Relaxed structures from a DFT study of interstitial Cu at the Ga core of the 30° Shockley partial in GaAs (F-43m)

They can include metastable forms and reference structures, such as a clean host or a free molecule. Learned potentials proposed many of the starting structures, and made any amorphous part.

The defect in the perfect supercell (As288CuGa288, charge +1), relaxed in r2SCAN:
577
Lattice="20.8284 -19.6372 0 20.8284 19.6372 0 0 0 16.0337" pbc="T T T"
As 20.831 -17.181 0.001
Ga 23.147 -16.364 0.001
As 16.201 -13.907 0
As 23.144 -13.91 0
Ga 18.516 -13.091 0
Ga 25.458 -13.093 0.001
As 11.571 -10.636 0
As 18.515 -10.637 0
As 25.455 -10.638 0.001
Ga 13.886 -9.819 0
Ga 20.828 -9.819 0
Ga 27.768 -9.821 0.002
As 13.886 -7.365 0
As 20.827 -7.365 0
As 27.765 -7.366 0.002
Ga 30.076 -6.551 0.008
Ga 9.259 -6.546 0
Ga 16.2 -6.547 0
Ga 23.14 -6.546 0.001
As 9.259 -4.092 0
As 16.2 -4.093 0
As 23.139 -4.092 0
As 30.067 -4.095 0.002
As 37.036 -4.095 0.013
Ga 4.636 -3.272 0.001
Ga 11.573 -3.275 0
Ga 18.513 -3.275 0
Ga 25.45 -3.27 0.001
As 4.632 -0.818 0.001
As 11.572 -0.82 0
As 18.513 -0.82 0
As 25.452 -0.817 0.001
As 32.397 -0.799 0.002
As 39.346 -0.814 0.004
Ga 0.007 0.004 0.002
Ga 6.947 -0.001 0
Ga 13.887 -0.004 0
Ga 20.826 -0.001 0
Ga 27.763 0.005 0.003
Ga 34.716 0.011 0.008
As 6.945 2.454 0.001
As 13.886 2.451 0
As 20.827 2.454 0
As 27.768 2.458 0.001
As 34.714 2.461 0.001
Ga 9.259 3.269 0.001
Ga 16.2 3.266 0.001
Ga 23.14 3.273 0
Ga 30.08 3.278 0.001
Ga 37.03 3.278 0.002
As 9.257 5.725 0.001
As 16.202 5.722 0.003
As 23.142 5.728 0
As 30.084 5.73 0
Ga 11.57 6.539 0.002
Ga 18.515 6.542 0
Ga 25.455 6.547 0
Ga 32.398 6.548 0
As 11.569 8.996 0.004
As 18.516 8.998 0.003
As 25.457 9.001 0
Ga 13.88 9.81 0.008
Ga 20.832 9.816 0.001
Ga 27.772 9.82 0
As 13.893 12.268 0.013
As 20.832 12.272 0.003
As 27.772 12.274 0
Ga 16.205 13.089 0.01
Ga 23.148 13.091 0
As 23.149 15.546 0.003
Ga 18.521 16.373 0.008
Ga 32.355 -3.241 0.07
Ga 19.674 -16.362 2.005
As 19.673 -13.909 2.005
As 26.615 -13.911 2.005
Ga 15.043 -13.09 2.005
Ga 21.987 -13.092 2.005
As 15.043 -10.637 2.004
As 21.985 -10.638 2.005
As 28.926 -10.639 2.005
Ga 10.414 -9.818 2.004
Ga 17.358 -9.819 2.004
Ga 24.298 -9.819 2.005
As 10.415 -7.364 2.004
As 17.357 -7.365 2.004
As 24.297 -7.365 2.005
As 31.238 -7.367 2.008
Ga 33.549 -6.551 2.011
Ga 12.73 -6.547 2.004
Ga 19.67 -6.547 2.004
Ga 26.608 -6.546 2.006
As 5.789 -4.091 2.005
As 12.73 -4.093 2.004
As 19.67 -4.093 2.004
As 26.606 -4.091 2.006
As 33.563 -4.095 2.016
Ga 8.104 -3.273 2.004
Ga 15.043 -3.276 2.004
Ga 21.982 -3.273 2.004
Ga 28.915 -3.267 2.011
Ga 35.875 -3.263 2.011
As 1.161 -0.817 2.005
As 8.102 -0.819 2.004
As 15.043 -0.821 2.004
As 21.983 -0.819 2.004
As 28.923 -0.815 2.006
As 35.873 -0.813 2.008
Ga 3.477 0.001 2.004
Ga 10.417 -0.003 2.004
Ga 17.356 -0.004 2.004
Ga 24.295 0.002 2.005
Ga 31.233 0.011 2.011
Ga 38.189 0.006 2.007
As 3.474 2.455 2.005
As 10.415 2.453 2.005
As 17.357 2.451 2.005
As 24.297 2.456 2.005
As 31.24 2.462 2.005
As 38.187 2.458 2.005
Ga 5.789 3.272 2.005
Ga 12.729 3.268 2.004
Ga 19.67 3.271 2.004
Ga 26.609 3.276 2.005
Ga 33.555 3.278 2.006
As 12.729 5.724 2.005
As 19.671 5.726 2.005
As 26.612 5.729 2.004
As 33.556 5.73 2.004
Ga 8.1 6.543 2.005
Ga 15.042 6.54 2.005
Ga 21.985 6.545 2.004
Ga 28.926 6.548 2.004
As 15.044 8.997 2.007
As 21.986 9 2.005
As 28.928 9.002 2.004
Ga 10.41 9.814 2.008
Ga 17.358 9.815 2.006
Ga 24.301 9.819 2.004
As 17.361 12.271 2.01
As 24.302 12.274 2.005
Ga 19.676 13.093 2.006
Ga 26.617 13.092 2.004
As 19.676 15.547 2.007
Ga 21.992 16.367 2.005
As 20.831 -17.181 4.008
Ga 23.146 -16.363 4.008
As 16.2 -13.908 4.008
As 23.144 -13.91 4.009
Ga 18.515 -13.091 4.009
Ga 25.458 -13.092 4.009
As 11.571 -10.636 4.008
As 18.515 -10.637 4.009
As 25.456 -10.638 4.009
Ga 13.886 -9.819 4.008
Ga 20.828 -9.819 4.009
Ga 27.768 -9.82 4.009
As 13.886 -7.365 4.008
As 20.827 -7.365 4.009
As 27.767 -7.365 4.009
Ga 9.259 -6.546 4.008
Ga 16.2 -6.547 4.008
Ga 23.14 -6.546 4.009
Ga 30.078 -6.545 4.01
As 9.26 -4.092 4.008
As 16.2 -4.093 4.008
As 23.138 -4.092 4.009
As 30.081 -4.091 4.01
As 37.032 -4.09 4.01
Ga 4.634 -3.271 4.008
Ga 11.574 -3.275 4.008
Ga 18.513 -3.275 4.008
Ga 25.449 -3.27 4.009
Ga 32.39 -3.265 4.009
As 4.632 -0.818 4.008
As 11.573 -0.82 4.008
As 18.513 -0.821 4.008
As 25.452 -0.816 4.009
As 32.398 -0.813 4.01
As 39.346 -0.816 4.009
Ga 0.005 0.003 4.008
Ga 6.947 -0.001 4.008
Ga 13.887 -0.004 4.008
Ga 20.826 -0.001 4.008
Ga 27.763 0.005 4.009
Ga 34.711 0.008 4.009
As 6.945 2.454 4.009
As 13.886 2.452 4.008
As 20.827 2.454 4.008
As 27.768 2.458 4.009
As 34.714 2.459 4.009
Ga 9.259 3.27 4.008
Ga 16.199 3.269 4.008
Ga 23.139 3.273 4.008
Ga 30.08 3.279 4.009
Ga 37.029 3.277 4.009
As 9.257 5.726 4.009
As 16.2 5.724 4.009
As 23.142 5.728 4.008
As 30.084 5.731 4.008
Ga 11.57 6.541 4.009
Ga 18.514 6.543 4.009
Ga 25.455 6.547 4.008
Ga 32.398 6.548 4.008
As 11.571 8.998 4.009
As 18.515 8.999 4.009
As 25.457 9.001 4.008
Ga 13.884 9.814 4.009
Ga 20.83 9.818 4.008
Ga 27.771 9.82 4.008
As 13.887 12.271 4.01
As 20.831 12.273 4.009
As 27.772 12.274 4.008
Ga 16.2 13.092 4.01
Ga 23.146 13.093 4.008
As 23.147 15.547 4.008
Ga 18.519 16.369 4.009
Ga 19.675 -16.362 6.012
As 19.673 -13.909 6.013
As 26.615 -13.911 6.013
Ga 15.043 -13.09 6.012
Ga 21.987 -13.091 6.013
As 15.043 -10.637 6.013
As 21.985 -10.638 6.013
As 28.926 -10.639 6.013
Ga 10.414 -9.818 6.012
Ga 17.357 -9.819 6.013
Ga 24.298 -9.819 6.013
As 10.415 -7.364 6.012
As 17.357 -7.365 6.013
As 24.297 -7.365 6.013
As 31.239 -7.367 6.011
Ga 33.549 -6.551 6.008
Ga 12.729 -6.547 6.013
Ga 19.671 -6.547 6.013
Ga 26.608 -6.546 6.012
As 5.789 -4.091 6.011
As 12.73 -4.093 6.013
As 19.67 -4.093 6.013
As 26.606 -4.091 6.013
As 33.564 -4.095 6.003
Ga 8.104 -3.273 6.012
Ga 15.043 -3.276 6.013
Ga 21.982 -3.273 6.013
Ga 28.914 -3.267 6.007
Ga 35.875 -3.263 6.008
As 1.161 -0.817 6.012
As 8.102 -0.819 6.012
As 15.043 -0.821 6.012
As 21.983 -0.819 6.013
As 28.923 -0.815 6.013
As 35.873 -0.813 6.011
Ga 3.477 0.001 6.012
Ga 10.417 -0.003 6.012
Ga 17.356 -0.004 6.012
Ga 24.295 0.002 6.013
Ga 31.233 0.011 6.007
Ga 38.189 0.007 6.01
As 3.474 2.455 6.013
As 10.415 2.453 6.013
As 17.357 2.451 6.012
As 24.297 2.456 6.013
As 31.24 2.462 6.012
As 38.187 2.458 6.012
Ga 5.788 3.272 6.013
Ga 12.729 3.268 6.012
Ga 19.67 3.271 6.013
Ga 26.609 3.276 6.013
Ga 33.555 3.278 6.012
As 12.729 5.724 6.012
As 19.671 5.726 6.012
As 26.612 5.729 6.013
As 33.556 5.73 6.013
Ga 8.1 6.543 6.012
Ga 15.042 6.54 6.012
Ga 21.985 6.545 6.012
Ga 28.926 6.548 6.013
As 15.044 8.997 6.011
As 21.986 9 6.012
As 28.928 9.002 6.012
Ga 10.41 9.814 6.011
Ga 17.358 9.815 6.012
Ga 24.301 9.819 6.012
As 17.361 12.271 6.01
As 24.302 12.274 6.012
Ga 19.676 13.093 6.012
Ga 26.617 13.092 6.012
As 19.676 15.547 6.011
Ga 21.992 16.367 6.012
Ga 32.354 -3.241 7.947
As 20.831 -17.181 8.016
Ga 23.147 -16.363 8.017
As 16.201 -13.908 8.017
As 23.144 -13.91 8.017
Ga 18.516 -13.091 8.017
Ga 25.458 -13.093 8.017
As 11.571 -10.636 8.017
As 18.515 -10.637 8.017
As 25.456 -10.638 8.017
Ga 13.886 -9.819 8.017
Ga 20.829 -9.819 8.017
Ga 27.768 -9.821 8.016
As 13.886 -7.365 8.017
As 20.828 -7.365 8.017
As 27.766 -7.365 8.017
Ga 30.077 -6.55 8.011
Ga 9.259 -6.546 8.017
Ga 16.2 -6.547 8.017
Ga 23.14 -6.546 8.017
As 9.259 -4.092 8.016
As 16.2 -4.093 8.017
As 23.139 -4.092 8.017
As 30.067 -4.094 8.017
As 37.036 -4.095 8.007
Ga 4.636 -3.272 8.016
Ga 11.573 -3.275 8.017
Ga 18.513 -3.275 8.017
Ga 25.45 -3.27 8.017
As 4.632 -0.818 8.016
As 11.572 -0.821 8.017
As 18.513 -0.821 8.017
As 25.452 -0.817 8.017
As 32.397 -0.799 8.017
As 39.346 -0.814 8.014
Ga 0.007 0.004 8.015
Ga 6.947 -0.001 8.017
Ga 13.887 -0.004 8.017
Ga 20.826 -0.001 8.017
Ga 27.763 0.005 8.016
Ga 34.716 0.01 8.01
As 6.945 2.454 8.017
As 13.886 2.451 8.016
As 20.827 2.454 8.017
As 27.768 2.458 8.017
As 34.714 2.461 8.017
Ga 9.259 3.269 8.017
Ga 16.2 3.266 8.016
Ga 23.14 3.273 8.017
Ga 30.08 3.278 8.017
Ga 37.03 3.277 8.016
As 9.257 5.725 8.017
As 16.202 5.722 8.014
As 23.142 5.728 8.017
As 30.084 5.73 8.017
Ga 11.571 6.539 8.016
Ga 18.515 6.541 8.017
Ga 25.455 6.547 8.017
Ga 32.398 6.548 8.017
As 11.569 8.996 8.014
As 18.517 8.998 8.015
As 25.457 9.001 8.016
Ga 13.88 9.81 8.01
Ga 20.832 9.816 8.016
Ga 27.772 9.82 8.017
As 13.893 12.268 8.007
As 20.832 12.272 8.015
As 27.772 12.274 8.016
Ga 16.204 13.089 8.01
Ga 23.148 13.092 8.017
As 23.149 15.546 8.014
Ga 18.521 16.373 8.01
Ga 19.676 -16.361 10.02
As 19.673 -13.909 10.021
As 26.615 -13.911 10.021
Ga 15.043 -13.09 10.021
Ga 21.988 -13.092 10.021
As 15.043 -10.637 10.021
As 21.986 -10.638 10.021
As 28.925 -10.639 10.021
Ga 10.414 -9.818 10.021
Ga 17.357 -9.819 10.021
Ga 24.299 -9.82 10.021
As 10.415 -7.364 10.021
As 17.357 -7.366 10.021
As 24.297 -7.365 10.021
As 31.225 -7.369 10.023
Ga 33.536 -6.572 9.991
Ga 12.729 -6.547 10.021
Ga 19.67 -6.547 10.021
Ga 26.608 -6.545 10.02
As 5.789 -4.091 10.021
As 12.729 -4.093 10.021
As 19.67 -4.093 10.021
As 26.607 -4.091 10.021
As 33.534 -4.074 9.987
Ga 8.104 -3.274 10.021
Ga 15.043 -3.276 10.021
Ga 21.982 -3.273 10.021
Ga 28.914 -3.264 10.022
Ga 35.889 -3.243 9.991
As 1.162 -0.816 10.02
As 8.102 -0.819 10.021
As 15.043 -0.821 10.021
As 21.983 -0.819 10.021
As 28.921 -0.813 10.022
As 35.87 -0.8 10.023
Ga 3.478 0.001 10.02
Ga 10.416 -0.003 10.021
Ga 17.357 -0.004 10.021
Ga 24.295 0.002 10.021
Ga 31.23 0.01 10.022
Ga 38.192 0.009 10.014
As 3.474 2.455 10.021
As 10.415 2.452 10.021
As 17.357 2.451 10.021
As 24.297 2.456 10.021
As 31.24 2.461 10.021
As 38.187 2.46 10.021
Ga 5.789 3.272 10.021
Ga 12.729 3.267 10.021
Ga 19.67 3.27 10.021
Ga 26.61 3.276 10.021
Ga 33.554 3.278 10.02
As 12.728 5.723 10.02
As 19.672 5.726 10.021
As 26.612 5.729 10.021
As 33.556 5.73 10.021
Ga 8.1 6.542 10.02
Ga 15.045 6.53 10.018
Ga 21.986 6.544 10.021
Ga 28.926 6.548 10.021
As 15.051 8.99 10.007
As 21.987 8.999 10.02
As 28.928 9.002 10.021
Ga 10.408 9.811 10.014
Ga 17.366 9.811 10.022
Ga 24.302 9.818 10.021
As 17.364 12.27 10.01
As 24.302 12.273 10.021
Ga 19.682 13.086 10.022
Ga 26.618 13.092 10.021
As 19.684 15.542 10.007
Ga 22.002 16.368 10.018
As 20.832 -17.177 12.025
Ga 23.149 -16.362 12.025
As 16.201 -13.908 12.025
As 23.145 -13.909 12.025
Ga 18.516 -13.091 12.025
Ga 25.459 -13.092 12.025
As 11.571 -10.636 12.025
As 18.514 -10.637 12.025
As 25.456 -10.638 12.026
Ga 13.886 -9.819 12.025
Ga 20.828 -9.82 12.025
Ga 27.768 -9.822 12.026
As 13.886 -7.365 12.025
As 20.827 -7.366 12.025
As 27.763 -7.366 12.026
Ga 9.259 -6.546 12.025
Ga 16.2 -6.547 12.025
Ga 23.14 -6.546 12.025
Ga 30.071 -6.548 12.027
Cu 34.731 -4.922 12.024
As 9.259 -4.092 12.025
As 16.2 -4.093 12.025
As 23.139 -4.092 12.025
As 30.067 -4.095 12.026
As 37.077 -4.071 12.026
Ga 4.635 -3.272 12.025
Ga 11.573 -3.275 12.025
Ga 18.513 -3.275 12.025
Ga 25.449 -3.27 12.026
Ga 32.358 -3.243 12.026
As 4.631 -0.818 12.025
As 11.572 -0.82 12.025
As 18.513 -0.821 12.025
As 25.452 -0.817 12.026
As 32.398 -0.8 12.026
As 39.347 -0.799 12.026
Ga 0.015 0.009 12.025
Ga 6.947 -0.002 12.025
Ga 13.887 -0.004 12.025
Ga 20.826 -0.001 12.025
Ga 27.762 0.006 12.026
Ga 34.712 0.015 12.026
As 6.944 2.453 12.025
As 13.886 2.452 12.025
As 20.827 2.453 12.025
As 27.768 2.458 12.026
As 34.714 2.463 12.026
Ga 9.258 3.267 12.025
Ga 16.2 3.266 12.025
Ga 23.14 3.273 12.025
Ga 30.08 3.278 12.026
Ga 37.031 3.277 12.026
As 9.254 5.723 12.026
As 16.201 5.723 12.025
As 23.142 5.727 12.025
As 30.084 5.731 12.025
Ga 11.568 6.53 12.025
Ga 18.516 6.539 12.025
Ga 25.456 6.546 12.025
Ga 32.398 6.548 12.025
As 11.555 8.991 12.026
As 18.519 8.996 12.026
As 25.457 9.001 12.025
Ga 13.886 9.72 12.025
Ga 20.834 9.815 12.025
Ga 27.772 9.819 12.025
As 13.883 12.221 12.027
As 20.834 12.271 12.026
As 27.772 12.273 12.025
Ga 16.236 13.067 12.027
Ga 23.15 13.092 12.025
As 23.148 15.546 12.025
Ga 18.608 16.397 12.025
Ga 19.676 -16.361 14.031
As 19.673 -13.909 14.03
As 26.614 -13.911 14.03
Ga 15.043 -13.09 14.03
Ga 21.988 -13.092 14.03
As 15.043 -10.637 14.029
As 21.986 -10.638 14.03
As 28.924 -10.64 14.031
Ga 10.414 -9.818 14.029
Ga 17.357 -9.819 14.03
Ga 24.299 -9.82 14.03
As 10.415 -7.364 14.029
As 17.357 -7.365 14.03
As 24.297 -7.365 14.03
As 31.225 -7.369 14.03
Ga 12.729 -6.547 14.029
Ga 19.67 -6.547 14.03
Ga 26.608 -6.545 14.032
As 5.789 -4.091 14.029
As 12.729 -4.093 14.029
As 19.67 -4.093 14.03
As 26.607 -4.091 14.03
Ga 8.104 -3.274 14.029
Ga 15.043 -3.275 14.029
Ga 21.982 -3.273 14.03
Ga 28.914 -3.264 14.031
As 1.162 -0.816 14.031
As 8.102 -0.819 14.03
As 15.043 -0.821 14.029
As 21.983 -0.819 14.03
As 28.921 -0.813 14.031
As 35.87 -0.8 14.03
Ga 3.478 0.002 14.03
Ga 10.416 -0.003 14.03
Ga 17.357 -0.004 14.03
Ga 24.295 0.002 14.03
Ga 31.23 0.01 14.031
Ga 38.192 0.009 14.037
As 3.474 2.455 14.03
As 10.415 2.452 14.03
As 17.357 2.452 14.03
As 24.297 2.456 14.03
As 31.24 2.461 14.03
As 38.188 2.46 14.03
Ga 5.789 3.272 14.03
Ga 12.729 3.266 14.03
Ga 19.67 3.27 14.03
Ga 26.61 3.276 14.03
Ga 33.554 3.279 14.031
As 12.728 5.723 14.031
As 19.672 5.726 14.03
As 26.612 5.729 14.03
As 33.556 5.73 14.03
Ga 8.1 6.541 14.031
Ga 15.044 6.53 14.033
Ga 21.986 6.544 14.03
Ga 28.926 6.548 14.03
As 15.051 8.99 14.044
As 21.987 8.999 14.03
As 28.928 9.002 14.029
Ga 10.408 9.811 14.038
Ga 17.366 9.811 14.03
Ga 24.302 9.819 14.029
As 17.364 12.269 14.043
As 24.302 12.273 14.03
Ga 19.682 13.086 14.03
Ga 26.618 13.092 14.029
As 19.684 15.542 14.044
Ga 22.002 16.368 14.032
Ga 33.536 -6.573 14.062
As 33.535 -4.075 14.065
Ga 35.891 -3.243 14.062
